Relaxed structures from a DFT study of the reaction Si-O + HBr → Si-Br + H-O of one molecule with one Si-O bond in organosilicate glass (SiCOH) with two methyl groups to three Si (modelled as Si27C18O45H54)

They can include metastable forms, forms that only their symmetry keeps from distorting, and reference structures, such as a clean host or a free molecule. Many lattices were held, and may come from another functional. Learned potentials proposed many of the starting structures, and made any amorphous part.

A cell of the film with the gas or its products, at a minimum along the reaction's path (1 Br, 18 C, 55 H, 45 O and 27 Si atoms), relaxed in r2SCAN+rVV10:
146
Lattice="12.1381 -0.1756 0.0355 -0.1779 12.2876 0.3125 0.0369 0.3095 12.2571" pbc="T T T"
O 0.012 0.862 0.074
O 0.828 7.253 0.271
O 2.135 11.908 0.438
C 4.606 10.594 0.539
H 10.511 5.19 0.584
H 7.847 6.11 0.561
H 4.175 9.589 0.615
H 9.297 3.008 0.744
O 4.977 6.938 0.921
O 4.3 1.044 1.01
C 9.93 2.149 0.971
O 7.251 4.545 1.012
Si 10.79 9.475 0.976
H 5.601 10.569 0.99
Si 5.68 1.821 1.24
H 8.355 9.688 1.171
O -0.071 10.649 1.177
H 9.145 11.273 1.236
Si 3.487 11.831 1.314
H 9.291 1.35 1.357
C 11.029 5.281 1.542
Si -0.097 6.982 1.588
C 9.223 10.228 1.553
H 11.669 4.404 1.662
O 6.81 0.808 1.823
H 10.611 2.441 1.776
O 11.094 8.112 1.8
O 5.52 3.058 2.288
H 10.275 5.274 2.336
Si 6.604 4.263 2.522
Si 5.036 6.906 2.528
H 9.165 10.205 2.642
O 0.922 6.826 2.844
O 3.128 11.505 2.866
O 5.823 5.585 3.021
O 5.866 8.203 3.026
Si 7.121 -0.002 3.189
O 3.558 6.886 3.17
O 2.143 9.116 3.272
O 6.508 10.742 3.262
H 8.544 3.003 3.368
O 8.7 0.087 3.503
Si 2.144 7.53 3.614
H 11.447 11.832 3.591
C 7.902 3.812 3.732
H 8.532 4.674 3.977
Si 5.881 9.461 4.029
Si 2.931 10.347 3.966
H 0.314 1.534 4.109
H 2.034 1.947 4.165
H 10.947 10.252 4.179
O 6.295 0.628 4.429
H 0.819 3.195 4.476
O 4.371 9.806 4.488
C 11.075 11.3 4.471
C 1.059 2.136 4.631
H 11.034 6.064 4.595
H 7.433 3.467 4.66
H 11.025 7.8 4.939
Si 9.48 11.966 5.083
O 1.919 7.318 5.196
H 11.853 11.322 5.239
O 6.758 9.146 5.347
O 2.143 10.888 5.26
C 11.167 6.809 5.383
O 9.789 1.02 5.672
O 4.19 0.172 5.902
O 8.738 10.802 5.948
Si 5.788 0.372 5.963
H 10.248 4.061 6.066
H 10.38 6.657 6.13
Si 0.684 6.828 6.143
Si 1.14 1.798 6.443
O 0.957 5.266 6.516
Si 7.387 10.108 6.52
H 5.757 2.727 6.627
Si 2.702 11.59 6.634
O 1.737 0.336 6.811
H 8.671 3.736 6.812
O 6.309 11.293 6.845
C 9.749 3.584 6.916
C 6.18 1.806 7.042
Si 10.225 1.813 7.026
O 2.1 2.937 7.112
H 4.016 5.353 7.103
O 11.828 1.69 7.208
H 7.257 1.933 7.179
O 0.751 7.757 7.475
H 3.713 9.551 7.538
Si 1.81 4.444 7.64
H 8.18 8.113 7.62
H 10.081 4.095 7.826
C 3.106 10.368 7.941
H 5.733 1.655 8.031
C 3.398 5.302 8.007
C 7.752 9.058 7.974
O 9.48 1.132 8.299
H 3.201 6.326 8.341
H 2.196 9.947 8.374
H 6.842 8.823 8.53
H 9.966 7.154 8.74
H 8.469 9.527 8.653
H 3.671 10.853 8.745
H 3.976 4.792 8.785
O 0.821 4.36 8.929
H 10.956 5.704 9.033
Si 0.198 7.903 8.99
C 10.806 6.749 9.315
O -0.075 9.486 9.253
H 7 11.511 9.31
H 5.067 7.468 9.424
Si 9.418 0.124 9.564
O 10.216 11.134 9.571
H 7.581 3.655 9.65
H 8.063 5.32 10.029
O 1.414 7.423 9.97
C 7.504 11.896 10.2
H 7.114 0.471 10.255
H 2.307 1.957 10.302
Si 11.394 10.33 10.335
C 7.934 4.32 10.449
H 10.518 6.779 10.371
C 5.018 7.934 10.413
H 4.223 8.687 10.383
Si 0.783 3.885 10.479
H 5.967 8.437 10.613
H 3.172 3.463 10.66
O 11.498 2.975 10.795
H 8.918 3.958 10.762
O 9.966 0.848 10.911
C 2.269 2.884 10.885
O 0.374 11.538 10.885
H 7.473 11.125 10.978
O 0.734 5.246 11.373
O 5.434 5.267 11.445
Si 1.532 6.646 11.382
O 10.773 9.521 11.608
O 3.073 6.322 11.69
Si 4.649 6.677 11.7
H 4.754 11.131 11.73
Si 10.912 1.828 11.788
Si 6.698 4.311 11.804
H 2.31 2.618 11.944
O 6.217 2.772 12.087
Br 8.356 7.574 12.065
Si 0.609 12.043 12.418

A cell of the film with the gas or its products, at a minimum along the reaction's path (1 Br, 18 C, 55 H, 45 O and 27 Si atoms), relaxed in r2SCAN+rVV10:
146
Lattice="12.1381 -0.1756 0.0355 -0.1779 12.2876 0.3125 0.0369 0.3095 12.2571" pbc="T T T"
O 0.011 0.942 0.098
H 10.653 5.052 0.518
C 4.494 10.609 0.618
H 9.119 2.888 0.798
Si 10.61 9.499 0.782
H 4.029 9.625 0.751
O 2.027 11.92 0.773
H 8.179 9.428 0.922
O 4.337 1.104 0.979
C 9.891 2.149 1.022
H 5.521 10.558 0.989
H 8.751 11.107 0.966
O 5.244 6.958 1.071
O 11.824 10.521 1.192
Si 5.738 1.853 1.287
C 8.961 10.089 1.311
H 9.397 1.245 1.39
C 11.207 5.242 1.441
H 11.963 4.457 1.535
Si 12.003 6.891 1.463
O 10.872 8.057 1.478
Si 3.49 11.908 1.454
O 7.428 4.621 1.731
H 7.98 5.409 1.722
O 6.809 0.746 1.812
H 10.51 2.533 1.838
H 10.512 5.139 2.281
O 5.545 3.003 2.406
H 8.881 10.082 2.4
Si 4.961 6.905 2.653
O 0.77 7.169 2.765
Si 6.423 4.256 2.97
O 3.4 7.091 2.985
O 3.328 11.655 3.06
O 5.421 5.497 3.282
O 5.864 8.096 3.267
O 6.509 10.664 3.275
O 8.737 -0.009 3.43
O 2.131 9.347 3.357
Si 6.97 12.21 3.47
Si 2.041 7.741 3.554
H 11.543 11.995 3.574
H 11.026 10.366 3.974
H 0.903 1.327 4.069
Si 5.912 9.434 4.149
Si 3.015 10.472 4.113
H 2.502 2.027 4.338
O 6.364 0.563 4.415
H 7.996 2.992 4.388
H 1.075 3.07 4.361
C 11.157 11.373 4.386
C 7.358 3.875 4.494
H 10.967 6.205 4.535
C 1.45 2.078 4.641
O 4.413 9.811 4.63
H 8 4.731 4.734
H 10.939 7.914 4.999
Si 9.551 11.988 5.014
O 1.844 7.382 5.115
H 11.917 11.306 5.17
H 6.693 3.717 5.345
C 11.102 6.896 5.371
O 6.866 9.161 5.422
O 2.22 10.982 5.417
O 9.818 1.087 5.547
H 10.283 4.127 5.813
O 8.875 10.829 5.939
O 4.319 0.184 5.99
Si 5.92 0.348 5.966
H 10.331 6.681 6.12
Si 0.632 6.912 6.101
Si 1.303 1.859 6.464
O 0.913 5.36 6.518
Si 7.545 10.13 6.553
C 9.926 3.698 6.754
H 8.857 3.906 6.849
Si 2.822 11.658 6.787
Si 10.315 1.907 6.867
H 5.683 2.598 6.883
O 6.449 11.292 6.88
O 1.916 0.451 6.999
C 6.347 1.745 7.042
O 11.911 1.711 7.032
H 7.386 2.067 6.974
O 2.124 3.08 7.172
H 4.054 5.349 7.226
O 0.719 7.864 7.414
H 10.448 4.206 7.572
H 3.818 9.603 7.648
Si 1.77 4.584 7.669
H 8.322 8.141 7.685
C 3.332 5.496 8.037
C 7.967 9.122 8.018
H 6.179 1.387 8.06
H 3.14 6.568 8.139
C 3.246 10.431 8.082
O 9.551 1.306 8.17
H 8.751 9.588 8.621
H 2.355 10.028 8.565
H 7.092 8.96 8.651
H 6.016 4.418 8.805
H 9.994 7.297 8.814
H 3.865 10.903 8.854
O 0.786 4.471 8.966
H 3.793 5.149 8.968
Si 0.249 8.044 8.953
H 6.899 2.95 9.196
H 10.973 5.875 9.23
O 0.058 9.645 9.196
H 7.194 11.646 9.25
H 5.135 2.979 9.369
C 10.85 6.949 9.399
Si 9.585 0.339 9.466
C 6.048 3.567 9.49
O 10.466 11.423 9.451
H 5.57 7.443 9.58
O 1.49 7.522 9.872
H 2.073 1.825 10.126
C 7.722 11.978 10.147
H 7.301 0.471 10.321
H 3.22 3.163 10.299
Si 11.509 10.494 10.261
Si 0.941 3.983 10.514
H 10.597 7.104 10.454
C 5.787 7.804 10.591
C 2.287 2.742 10.687
H 6.87 7.77 10.74
H 5.457 8.847 10.654
O 10.1 1.141 10.774
H 7.782 11.131 10.84
Br 8.368 5.07 11
O 0.497 11.581 10.976
O 11.638 3.271 11.068
Si 6.346 4.115 11.203
Si 1.747 6.859 11.32
O 1.304 5.311 11.382
O 10.697 9.663 11.407
H 2.456 2.479 11.734
O 5.254 5.201 11.701
O 3.307 6.979 11.658
Si 10.962 2.006 11.84
Si 4.896 6.79 11.832
H 4.561 11.123 11.798
O 6.357 2.823 12.182
O 0.872 7.669 12.409
Si 0.554 12.09 12.529

A cell of the film after the reaction (1 Br, 18 C, 55 H, 45 O and 27 Si atoms), relaxed in r2SCAN+rVV10:
146
Lattice="12.1381 -0.1756 0.0355 -0.1779 12.2876 0.3125 0.0369 0.3095 12.2571" pbc="T T T"
O 0.064 1.045 0.062
O 1.218 7.316 0.192
H 10.841 5.242 0.354
H 4.081 9.775 0.422
C 4.588 10.748 0.398
O 2.135 12.085 0.581
H 9.099 2.845 0.773
H 5.586 10.627 0.825
O 4.418 1.173 1.034
C 9.957 2.22 1.025
Si 10.904 9.481 1.017
H 8.11 4.859 1.067
Si 5.864 1.871 1.216
O -0.132 10.841 1.246
C 11.373 5.299 1.307
H 8.52 9.129 1.298
H 8.9 10.859 1.332
Si 3.566 11.97 1.316
H 9.574 1.282 1.441
H 12.02 4.42 1.374
O 4.571 6.498 1.397
Si 0.242 6.995 1.456
O 6.925 0.743 1.722
O 7.448 5.204 1.68
O 11.422 8.112 1.704
C 9.239 9.872 1.663
H 10.542 2.713 1.806
H 10.634 5.247 2.115
O 5.811 3.109 2.245
O 1.162 6.792 2.777
H 9.2 9.855 2.754
Si 6.725 4.326 2.855
Si 4.95 6.705 2.95
O 3.32 11.532 2.859
O 5.854 8.053 3.095
O 6.568 10.61 3.085
O 2.31 9.119 3.245
Si 6.998 12.153 3.372
O 5.726 5.416 3.537
H 8.622 2.952 3.58
H 11.575 11.895 3.74
O 3.596 6.869 3.811
Si 2.149 7.586 3.767
O 8.562 12.229 3.766
Si 3.067 10.371 3.944
H 0.088 1.78 4.039
H 1.818 2.15 4
Si 5.962 9.395 3.984
C 7.934 3.66 4.057
O 6.284 0.457 4.267
H 11.054 10.301 4.264
H 0.657 3.414 4.426
H 10.816 6.255 4.402
C 0.88 2.346 4.532
H 8.527 4.477 4.478
O 4.497 9.839 4.514
C 11.14 11.346 4.58
H 7.445 3.129 4.876
H 10.646 7.923 4.968
Si 9.497 11.975 5.09
O 2.206 10.917 5.189
C 10.841 6.894 5.29
O 1.54 7.584 5.253
O 6.917 9.145 5.264
H 11.852 11.368 5.41
O 9.722 1.104 5.579
O 4.213 0.216 5.845
Si 5.819 0.298 5.821
H 10.023 6.588 5.951
O 8.792 10.848 6.033
H 10.215 4.155 6.097
Si 0.322 6.952 6.123
Si 1.054 1.944 6.326
O 0.673 5.387 6.433
Si 7.43 10.096 6.498
O 1.739 0.505 6.613
H 5.774 2.636 6.553
Si 2.685 11.695 6.55
C 6.306 1.724 6.84
H 7.38 1.908 6.844
O 6.284 11.224 6.769
C 9.745 3.652 6.946
H 8.671 3.855 6.925
H 3.858 5.433 6.902
Si 10.165 1.863 6.955
O 1.95 3.122 7.017
O 11.766 1.707 7.141
Si 1.626 4.633 7.525
O 0.304 7.806 7.496
H 8.314 8.177 7.691
H 3.767 9.816 7.658
C 3.201 5.557 7.77
H 6.014 1.475 7.863
H 10.161 4.091 7.861
H 3.008 6.626 7.905
C 2.968 10.517 7.923
C 7.723 9.054 7.976
H 2.062 9.946 8.134
O 9.402 1.141 8.193
H 6.772 8.701 8.388
H 5.932 4.527 8.736
H 3.736 5.21 8.66
H 8.266 9.592 8.758
H 3.256 11.037 8.843
O 0.741 4.544 8.896
H 6.812 3.024 8.99
Si 0.1 8.037 9.078
H 5.056 3.06 9.22
H 9.86 7.267 9.258
O -0.081 9.645 9.277
C 5.979 3.627 9.355
Si 9.49 0.354 9.603
H 10.902 5.869 9.576
H 7.077 11.659 9.602
O 10.271 11.338 9.707
C 10.783 6.942 9.751
O 1.471 7.576 9.829
H 3.154 3.045 9.891
H 1.916 1.79 9.962
C 2.275 2.705 10.447
Si 1.011 4.038 10.422
Si 11.443 10.476 10.402
C 7.621 12.127 10.431
H 7.222 0.705 10.464
H 6.59 7.679 10.531
O 10.148 1.31 10.733
H 10.648 7.112 10.824
Br 8.411 4.914 10.922
O 0.454 11.635 10.974
O 11.721 3.412 11.099
Si 6.333 4.063 11.09
Si 1.97 6.885 11.2
O 1.563 5.321 11.262
O 3.571 7.054 11.27
H 7.662 11.408 11.257
H 2.591 2.463 11.464
C 6.29 7.848 11.57
O 10.84 9.613 11.646
H 4.726 11.351 11.604
O 5.327 5.154 11.711
H 5.978 8.891 11.669
Si 11.028 2.126 11.819
O 6.412 2.745 12.034
Si 4.942 6.706 12.07
H 7.168 7.683 12.202
Si 0.625 12.203 12.495

A cell of the film after the gas was taken out (18 C, 54 H, 45 O and 27 Si atoms), relaxed in r2SCAN+rVV10:
144
Lattice="12.1381 -0.1756 0.0355 -0.1779 12.2876 0.3125 0.0369 0.3095 12.2571" pbc="T T T"
O 1.126 7.296 0.192
H 10.822 5.14 0.297
C 4.43 10.584 0.524
H 9.275 3.143 0.62
H 3.971 9.588 0.572
O 1.922 11.809 0.637
C 9.828 2.22 0.806
O 4.126 1.027 1.038
H 9.105 1.413 0.967
Si 10.659 9.308 0.994
H 5.431 10.524 0.961
O 7.098 4.538 1.095
O 4.622 6.773 1.228
Si 5.52 1.792 1.268
H 12.009 4.311 1.302
C 11.347 5.178 1.256
O 11.709 10.535 1.257
H 8.6 10.599 1.32
Si 0.15 6.909 1.44
H 8.289 8.857 1.36
Si 3.348 11.796 1.385
H 10.384 2.352 1.74
O 11.249 7.967 1.679
C 8.99 9.638 1.672
O 6.646 0.732 1.779
H 10.597 5.085 2.049
O 5.418 2.983 2.374
Si 6.528 4.179 2.599
O 1.066 6.745 2.77
Si 4.945 6.786 2.803
H 8.986 9.664 2.764
O 3.141 11.457 2.96
O 5.771 5.469 3.225
O 5.839 8.095 3.154
O 6.42 10.659 3.205
O 8.644 -0.002 3.314
H 8.449 2.821 3.319
O 2.168 9.059 3.35
Si 6.864 12.204 3.431
H 11.472 11.878 3.511
O 3.567 6.82 3.641
C 7.884 3.669 3.718
Si 2.098 7.487 3.753
H 0.697 1.353 3.94
H 8.58 4.499 3.881
Si 5.866 9.413 4.082
Si 2.936 10.299 4.057
H 10.945 10.294 4.057
H 2.282 2.097 4.185
H 0.824 3.094 4.269
O 6.301 0.52 4.423
H 10.88 5.976 4.357
C 11.059 11.339 4.366
C 1.236 2.107 4.515
O 4.374 9.763 4.595
H 7.485 3.37 4.692
H 10.775 7.7 4.729
Si 9.448 12.016 4.914
C 10.89 6.705 5.172
H 11.794 11.352 5.177
O 1.591 7.356 5.273
O 2.121 10.846 5.332
O 9.748 1.152 5.378
O 6.814 9.192 5.369
H 10.02 6.518 5.81
O 4.198 0.107 5.941
O 8.74 10.922 5.889
Si 5.793 0.34 5.969
H 10.124 4.14 6.001
Si 0.315 6.78 6.106
Si 1.152 1.84 6.336
H 5.714 2.727 6.491
O 0.658 5.236 6.495
Si 7.449 10.174 6.523
Si 2.673 11.593 6.687
O 1.745 0.403 6.805
Si 10.179 1.835 6.793
H 8.612 3.764 6.848
H 3.789 5.519 6.756
C 9.694 3.607 6.853
O 6.338 11.304 6.918
O 11.781 1.719 6.967
C 6.152 1.841 6.964
H 7.224 1.996 7.102
O 2.019 3.022 7.051
O 0.197 7.687 7.443
Si 1.691 4.531 7.55
H 8.806 8.531 7.649
C 3.26 5.482 7.715
H 3.68 9.614 7.7
H 10.106 4.056 7.764
C 7.931 9.123 7.941
O 9.439 1.004 7.979
H 5.697 1.737 7.955
H 3.066 6.512 8.034
C 2.978 10.386 8.032
H 7.12 8.432 8.19
H 2.046 9.898 8.33
H 3.925 5.021 8.454
H 8.2 9.696 8.832
H 3.396 10.875 8.918
O 0.871 4.451 8.955
H 9.736 6.866 8.996
Si 12.045 7.712 9.054
O 11.762 9.305 9.262
Si 9.448 0.382 9.472
H 7.224 4.226 9.587
H 10.852 5.638 9.622
C 10.612 6.707 9.634
H 6.979 11.794 9.621
O 10.083 11.257 9.747
O 1.268 7.499 9.82
H 2.113 1.778 10.021
H 7.195 1.046 10.189
H 3.365 3.024 10.175
H 6.385 7.778 10.192
Si 11.219 10.313 10.39
C 7.543 12.384 10.352
O 10.209 1.412 10.466
Si 1.142 3.983 10.488
C 7.732 4.425 10.538
H 8.185 5.419 10.471
C 2.415 2.666 10.588
H 8.536 3.691 10.643
H 10.332 6.995 10.653
O 0.282 11.405 10.969
O 11.843 3.356 11.139
Si 1.882 6.896 11.183
O 3.464 7.213 11.167
O 1.635 5.304 11.307
C 6.225 7.935 11.263
H 7.528 11.848 11.308
H 6.008 8.996 11.421
H 2.601 2.368 11.623
O 5.226 5.289 11.591
O 10.593 9.442 11.621
Si 11.016 2.079 11.703
H 4.561 11.162 11.723
H 7.165 7.704 11.778
Si 6.517 4.34 11.912
Si 4.871 6.859 11.889
O 6.028 2.789 12.127
O 12.097 1.015 12.285
Si 0.422 12.007 12.479

A cell of the film with the gas or its products, at a minimum along the reaction's path (1 Br, 18 C, 55 H, 45 O and 27 Si atoms), relaxed in r2SCAN+rVV10:
146
Lattice="12.1381 -0.1756 0.0355 -0.1779 12.2876 0.3125 0.0369 0.3095 12.2571" pbc="T T T"
O 12.088 0.704 0.195
H 10.847 5.171 0.333
Si 0.364 11.674 0.423
H 3.959 9.535 0.519
C 4.398 10.539 0.454
H 9.337 3.205 0.58
C 9.862 2.276 0.805
H 5.429 10.485 0.814
O 1.886 11.735 0.889
H 9.118 1.484 0.95
O 4.147 0.949 1.101
O 7.169 4.421 1.105
H 12.047 4.256 1.245
Si 10.721 9.2 1.159
Si 5.564 1.681 1.294
C 11.418 5.148 1.266
O 4.63 6.602 1.307
O 11.623 10.537 1.427
Si 0.295 6.83 1.46
H 8.506 10.191 1.468
Si 3.392 11.708 1.454
H 8.463 8.436 1.676
O 6.671 0.582 1.761
H 10.381 2.417 1.759
O 11.479 7.928 1.809
C 9.05 9.338 1.883
H 10.707 5.045 2.093
O 5.521 2.857 2.417
Si 6.636 4.05 2.621
O 1.261 6.591 2.743
Si 5.029 6.629 2.866
H 9.085 9.463 2.969
O 3.37 11.304 3.025
O 5.929 7.943 3.173
O 6.486 10.498 3.176
H 8.537 2.663 3.346
O 5.888 5.33 3.27
H 0.095 2.508 3.381
O 2.341 8.913 3.364
Si 6.876 12.053 3.414
H 11.825 -0.071 3.465
H 1.519 3.548 3.534
O 8.472 12.195 3.634
C 8.02 3.554 3.711
H 8.75 4.367 3.788
O 3.689 6.657 3.766
Si 2.226 7.347 3.784
H 11.162 10.534 3.958
C 0.632 3.179 4.06
Si 5.98 9.262 4.095
Si 3.092 10.145 4.105
H -0.012 4.04 4.272
O 6.251 0.319 4.396
H 10.91 6.173 4.402
C 11.153 11.51 4.451
H 7.658 3.334 4.72
O 4.513 9.604 4.683
H 10.805 7.878 4.852
Si 9.462 12.016 4.926
O 1.994 0.999 5.233
C 10.921 6.864 5.252
O 1.648 7.257 5.277
O 6.988 9.062 5.343
O 2.223 10.706 5.336
O 9.614 1.151 5.404
H 11.765 11.423 5.354
Si 1.11 2.303 5.609
H 10.049 6.647 5.878
O 8.837 10.864 5.894
Si 5.821 0.18 5.966
H 10.087 4.147 6.108
Si 0.346 6.904 6.18
Si 2.455 12 6.309
H 5.829 2.575 6.404
O 4.062 12.215 6.434
O 11.942 1.666 6.509
Si 7.578 10.052 6.507
O 2.024 3.232 6.587
Si 10.339 1.784 6.723
O 0.551 5.395 6.745
H 3.761 5.665 6.735
C 6.277 1.699 6.888
H 7.36 1.833 6.929
O 6.4 11.137 6.895
C 9.825 3.532 6.974
H 8.749 3.625 7.147
O 0.325 7.933 7.434
Si 1.728 4.544 7.497
H 8.989 8.474 7.648
C 3.296 5.482 7.71
H 10.351 3.945 7.842
H 5.034 10.091 7.848
H 0.584 11.56 7.801
H 5.894 1.648 7.911
C 8.099 9.042 7.94
C 1.65 11.77 7.938
O 9.893 0.873 7.985
H 1.907 0.401 8.218
H 3.136 6.452 8.188
H 7.314 8.336 8.226
H 4.005 4.914 8.324
H 2.084 10.948 8.511
Br 4.325 9.183 8.71
H 8.364 9.651 8.809
O 1.068 4.093 8.912
H 9.923 6.786 8.937
Si 0.054 7.936 9.03
O 11.854 9.302 9.437
H 7.104 11.904 9.436
Si 9.61 0.353 9.487
H 11.108 5.586 9.482
H 7.231 4.151 9.593
C 10.811 6.637 9.559
O 1.426 7.491 9.787
C 7.811 0.236 9.855
H 7.34 1.224 9.872
O 10.092 11.16 9.945
H 2.278 1.61 10.339
H 3.52 2.876 10.408
H 6.585 7.677 10.39
O 10.319 1.363 10.533
Si 1.284 3.85 10.501
C 7.761 4.31 10.54
H 8.24 5.294 10.488
H 8.545 3.552 10.616
H 10.522 6.84 10.596
Si 11.261 10.252 10.58
C 2.55 2.562 10.809
O 11.969 3.295 11.166
O 1.742 5.25 11.192
Si 1.993 6.841 11.15
O 3.577 7.153 11.202
O 0.288 11.381 11.169
H 7.484 12.079 11.159
C 6.362 7.809 11.452
O 5.274 5.182 11.629
H 6.16 8.87 11.62
H 4.442 11.134 11.653
Si 11.094 2.068 11.768
O 10.658 9.337 11.786
H 2.682 2.383 11.878
Si 6.564 4.227 11.931
Si 4.948 6.751 11.967
H 7.256 7.536 12.026
O 6.061 2.681 12.151
O 1.243 7.512 12.419

A cell of the film with the gas or its products, at a minimum along the reaction's path (1 Br, 18 C, 55 H, 45 O and 27 Si atoms), relaxed in r2SCAN+rVV10:
146
Lattice="12.1381 -0.1756 0.0355 -0.1779 12.2876 0.3125 0.0369 0.3095 12.2571" pbc="T T T"
O 0.024 0.853 0.099
O 1.202 7.28 0.205
H 10.911 5.143 0.359
Si 0.438 11.649 0.369
H 4.06 9.563 0.541
C 4.502 10.566 0.489
H 9.335 3.091 0.639
O 1.974 11.723 0.79
C 9.91 2.187 0.853
H 5.524 10.514 0.875
H 9.205 1.365 1.025
O 7.191 4.486 1.025
O 4.186 0.983 1.092
Si 5.6 1.736 1.248
Si 10.75 9.243 1.183
H -0.055 4.456 1.316
C 11.445 5.166 1.313
O 4.622 6.644 1.256
O 11.724 10.537 1.424
Si 3.448 11.733 1.439
Si 0.294 6.869 1.499
H 8.633 10.419 1.533
H 8.418 8.666 1.613
O 6.723 0.649 1.719
H 10.452 2.356 1.79
O 11.439 7.941 1.849
C 9.083 9.49 1.895
H 10.701 5.091 2.113
O 5.558 2.934 2.351
Si 6.673 4.129 2.548
O 1.262 6.645 2.784
Si 5.038 6.699 2.809
H 9.102 9.538 2.986
O 3.354 11.346 3.014
O 5.901 8.05 3.074
H 8.597 2.758 3.231
O 5.938 5.421 3.199
O 6.491 10.603 3.221
O 2.353 8.959 3.398
Si 6.814 12.178 3.442
O 8.566 0.038 3.488
C 8.069 3.63 3.627
H 8.788 4.452 3.716
O 3.717 6.706 3.743
Si 2.25 7.392 3.812
H 1.565 2.372 3.959
H 11.329 11.544 4.012
H 12.068 1.519 4.053
Si 5.983 9.321 4.062
Si 3.11 10.2 4.119
O 6.059 0.494 4.285
H 0.203 3.393 4.446
H 11.093 5.897 4.363
C 0.62 2.381 4.515
H 4.033 2.859 4.553
H 7.728 3.376 4.635
H 10.87 7.628 4.606
H 10.581 10.083 4.635
O 4.533 9.651 4.69
C 10.776 11.136 4.864
C 10.999 6.675 5.128
H 5.512 3.554 5.223
Si 9.211 12.048 5.183
O 1.687 7.285 5.318
O 7.028 8.989 5.259
C 4.729 2.812 5.395
O 2.256 10.76 5.353
Si 5.4 1.125 5.646
O 9.63 1.195 5.575
H 10.093 6.47 5.706
H 11.437 11.165 5.738
O 4.213 0.111 6.09
Si 0.367 6.818 6.153
O 8.225 11.173 6.165
Si 0.902 1.931 6.284
H 4.186 3.098 6.298
O 1.598 0.487 6.44
H 9.87 4.147 6.361
O 0.608 5.288 6.639
Si 7.678 9.703 6.567
H 3.74 5.516 6.708
H 9.879 8.626 6.731
Si 2.607 11.679 6.665
O 6.544 1.262 6.8
H 7.113 0.515 7.031
Si 10.037 1.808 7.032
O 1.892 3.023 6.98
H 8.364 3.591 7.135
O 11.652 1.722 7.169
C 9.457 3.543 7.176
C 8.967 8.656 7.333
H 8.594 7.636 7.462
O 0.234 7.784 7.455
Si 1.681 4.51 7.591
C 3.287 5.404 7.699
H 9.796 3.978 8.121
H 3.144 6.406 8.119
H 3.144 9.719 8.051
Br 6.06 10.014 8.057
O 9.352 0.849 8.157
C 2.595 10.655 8.185
H 3.998 4.87 8.341
H 9.225 9.067 8.314
H 1.562 10.406 8.439
O 0.955 4.378 9.036
H 9.847 6.714 9.045
H 3.025 11.191 9.038
Si -0.026 7.86 9.057
O 11.758 9.245 9.413
H 7.249 4.025 9.545
H 11.043 5.532 9.604
Si 9.486 0.318 9.684
C 10.745 6.584 9.654
O 1.356 7.468 9.823
O 10.086 11.17 9.962
H 2.198 1.731 10.125
H 3.473 2.96 10.228
H 8.148 5.342 10.316
H 6.484 7.786 10.286
H 7.079 11.62 10.266
H 7.253 1.048 10.399
O 10.38 1.394 10.507
C 7.753 4.333 10.468
H 8.599 3.656 10.623
Si 1.259 3.947 10.57
Si 11.244 10.231 10.574
C 2.527 2.624 10.669
H 10.478 6.824 10.69
C 7.652 12.407 10.765
O 0.318 11.325 11.129
Si 1.972 6.886 11.198
O 3.552 7.217 11.174
O 11.975 3.334 11.259
O 1.755 5.291 11.346
C 6.326 7.876 11.366
O 5.274 5.24 11.568
H 6.143 8.931 11.588
H 2.731 2.34 11.704
H 4.577 11.165 11.69
Si 11.134 2.052 11.783
O 10.66 9.349 11.815
H 7.744 12.14 11.824
Si 6.564 4.282 11.863
Si 4.934 6.805 11.914
H 7.254 7.582 11.871
O 6.062 2.735 12.095
